Relaxed structures: P63/mmc Zr(0001) on Fm-3m Cu(111)

4 cells of Zr(0001) on 7 of Cu(111), with [1-210] along [2-31]; the film is strained by +3.2% and +3.2% in the plane and −2.1% along its normal. The learned potential PET-MAD placed the film on the substrate, for up to three pairs of terminations. DFT then relaxed up to 6 Å on each side of the interface, with the rest of the substrate held and the rest of the film rigid, and the same atoms of each slab alone.

The interface (Cu42Zr20), relaxed in r2SCAN+rVV10:
62
Lattice="-1.262 6.5574 0 -5.0479 -4.3716 0 0 0 35.84" pbc="T T F"
Cu -5.047 -1.462 6.679
Cu -2.523 -1.462 6.679
Cu -3.785 0.724 6.679
Cu -1.261 0.724 6.679
Cu -5.047 2.91 6.679
Cu -2.523 2.91 6.679
Cu -1.261 5.095 6.679
Cu -5.048 -2.92 8.707
Cu -3.786 -0.734 8.707
Cu -1.262 -0.734 8.707
Cu -5.048 1.452 8.707
Cu -2.524 1.452 8.707
Cu -3.786 3.638 8.707
Cu -1.262 3.638 8.707
Cu -3.781 -2.184 10.739
Cu -5.043 0.002 10.739
Cu -2.519 0.002 10.739
Cu -6.305 2.188 10.739
Cu -3.781 2.188 10.739
Cu -1.257 2.188 10.739
Cu -2.519 4.374 10.739
Cu -5.036 -1.459 12.787
Cu -2.526 -1.451 12.78
Cu -3.783 0.732 12.816
Cu -1.257 0.742 12.783
Cu -5.054 2.912 12.785
Cu -2.519 2.911 12.78
Cu -1.252 5.107 12.781
Cu -1.269 -0.699 14.786
Cu -3.792 3.613 14.786
Cu -1.223 3.645 14.791
Cu -5.04 -2.915 14.863
Cu -3.796 -0.746 14.878
Cu -2.492 1.446 14.873
Cu -5.042 1.479 14.881
Cu -2.518 4.385 16.679
Cu -3.715 -2.362 16.953
Cu -2.622 -0.123 16.974
Cu -0.162 0.042 16.966
Cu -5.095 0.167 16.986
Cu -3.591 2.164 16.965
Cu -1.123 2.331 16.959
Zr -2.454 4.357 19.218
Zr -4.351 -1.1 19.259
Zr -1.837 1.08 19.259
Zr -4.985 2.156 19.256
Zr -3.076 -2.574 21.701
Zr -0.573 -0.392 21.704
Zr -3.719 0.708 21.713
Zr -1.197 2.907 21.704
Zr -4.349 -1.117 24.225
Zr -1.825 1.068 24.225
Zr -4.98 2.161 24.225
Zr -2.456 4.347 24.225
Zr -3.083 -2.579 26.799
Zr -0.559 -0.394 26.799
Zr -3.714 0.699 26.799
Zr -1.19 2.885 26.799
Zr -4.348 -1.129 29.18
Zr -1.823 1.056 29.18
Zr -4.978 2.149 29.18
Zr -2.454 4.335 29.18

The strained slab of P63/mmc Zr(0001) alone (Zr20), relaxed in r2SCAN+rVV10:
20
Lattice="-1.262 6.5574 0 -5.0479 -4.3716 0 0 0 23.04" pbc="T T F"
Zr -4.343 -1.114 6.595
Zr -1.81 1.079 6.598
Zr -4.974 2.171 6.595
Zr -2.444 4.355 6.602
Zr -3.704 0.717 8.95
Zr -3.072 -2.561 8.955
Zr -0.55 -0.373 8.959
Zr -1.182 2.906 8.959
Zr -4.335 -1.108 11.524
Zr -1.81 1.078 11.524
Zr -4.965 2.171 11.524
Zr -2.442 4.357 11.524
Zr -3.068 -2.57 14.097
Zr -0.544 -0.384 14.097
Zr -3.699 0.709 14.097
Zr -1.175 2.895 14.097
Zr -4.333 -1.12 16.478
Zr -1.809 1.066 16.478
Zr -4.963 2.159 16.478
Zr -2.44 4.345 16.478
